Relaxed structures: Fm-3m CoO(100) on Fm-3m CrN(100)

1 cell of CoO(100) on 1 of CrN(100), with [011] along [011]; the film is strained by +0.1% and −3.2% in the plane and +1.1% along its normal. The learned potential PET-MAD placed the film on the substrate, for up to three pairs of terminations. DFT then relaxed up to 6 Å on each side of the interface, with the rest of the substrate held and the rest of the film rigid, and the same atoms of each slab alone.

The interface (22 Co, 22 Cr, 22 N and 22 O atoms), relaxed in r2SCAN+rVV10:
88
Lattice="2.9853 0 0 0 5.7655 0 0 0 57.6" pbc="T T F"
N 1.493 0.397 6.822
Cr 0 1.839 6.822
N 1.493 3.28 6.822
Cr 0 4.721 6.822
Cr 1.493 0.502 8.895
N 0 1.943 8.895
Cr 1.493 3.385 8.895
N 0 4.826 8.895
N 1.493 0.606 10.967
Cr 0 2.048 10.967
N 1.493 3.489 10.967
Cr 0 4.93 10.967
Cr 1.493 0.711 13.04
N 0 2.152 13.04
Cr 1.493 3.593 13.04
N 0 5.035 13.04
N 1.493 0.815 15.112
Cr 0 2.256 15.112
N 1.493 3.698 15.112
Cr 0 5.139 15.112
Cr 1.493 0.919 17.184
N 0 2.361 17.184
Cr 1.493 3.802 17.184
N 0 5.244 17.184
N 1.493 1.024 19.256
Cr 0 2.465 19.256
N 1.493 3.906 19.256
Cr 0 5.348 19.256
Cr 1.493 1.128 21.329
N 0 2.57 21.329
Cr 1.493 4.011 21.329
N 0 5.452 21.329
N 1.493 1.229 23.387
Cr 0 2.673 23.391
N 1.493 4.111 23.387
Cr 0 5.556 23.39
Cr 1.493 1.335 25.452
N 0 2.769 25.463
Cr 1.493 4.218 25.452
N 0 5.652 25.464
Cr 0 0.002 27.507
N 1.493 1.446 27.503
Cr 0 2.885 27.507
N 1.493 4.328 27.503
Co 1.494 1.44 29.59
O 0.001 2.876 29.599
Co 1.494 4.322 29.59
O 0.001 5.759 29.599
O 1.496 1.429 31.732
Co 0.003 2.87 31.734
O 1.496 4.312 31.732
Co 0.003 5.753 31.734
Co 1.496 1.433 33.864
O 0.004 2.874 33.862
Co 1.496 4.316 33.864
O 0.004 5.757 33.863
O 1.497 1.435 36.001
Co 0.004 2.876 36.001
O 1.497 4.317 36.001
Co 0.004 5.759 36.001
Co 1.497 1.438 38.132
O 0.004 2.88 38.132
Co 1.497 4.321 38.132
O 0.004 5.762 38.132
Co 0.004 0 40.264
O 1.497 1.442 40.264
Co 0.004 2.883 40.264
O 1.497 4.325 40.264
O 0.004 0.004 42.395
Co 1.497 1.446 42.395
O 0.004 2.887 42.395
Co 1.497 4.328 42.395
Co 0.004 0.008 44.527
O 1.497 1.449 44.527
Co 0.004 2.89 44.527
O 1.497 4.332 44.527
O 0.003 0.007 46.619
Co 1.496 1.449 46.636
O 0.003 2.891 46.619
Co 1.496 4.332 46.637
Co 0.002 0.008 48.739
O 1.495 1.449 48.719
Co 0.002 2.89 48.739
O 1.495 4.332 48.72
O 0.002 0.007 50.849
Co 1.494 1.449 50.836
O 0.002 2.89 50.85
Co 1.494 4.332 50.836

The strained slab of Fm-3m CoO(100) alone (22 Co and 22 O atoms), relaxed in r2SCAN+rVV10:
44
Lattice="2.9853 0 0 0 5.7655 0 0 0 34.56" pbc="T T F"
O 0.004 2.861 6.64
O 0.004 5.743 6.64
Co 1.496 1.403 6.659
Co 1.496 4.286 6.659
O 1.497 1.441 8.779
Co 0.004 2.88 8.763
O 1.497 4.324 8.779
Co 0.004 5.763 8.763
Co 1.497 1.433 10.895
O 0.005 2.874 10.899
Co 1.497 4.316 10.895
O 0.005 5.757 10.899
O 1.498 1.43 13.017
Co 0.005 2.872 13.017
O 1.498 4.313 13.017
Co 0.005 5.755 13.017
Co 1.498 1.434 15.149
O 0.005 2.875 15.149
Co 1.498 4.317 15.149
O 0.005 5.758 15.149
O 1.498 1.438 17.28
Co 0.005 2.879 17.28
O 1.498 4.321 17.28
Co 0.005 5.762 17.28
O 0.005 0 19.411
Co 1.498 1.441 19.411
O 0.005 2.883 19.411
Co 1.498 4.324 19.411
Co 0.005 0.004 21.543
O 1.498 1.445 21.543
Co 0.005 2.886 21.543
O 1.498 4.328 21.543
O 0.004 0.003 23.635
O 0.004 2.887 23.635
Co 1.497 1.445 23.652
Co 1.497 4.328 23.653
O 1.496 1.445 25.736
O 1.496 4.327 25.736
Co 0.003 0.004 25.755
Co 0.003 2.886 25.755
O 0.003 0.003 27.866
Co 1.495 1.445 27.852
O 0.003 2.886 27.866
Co 1.495 4.328 27.852
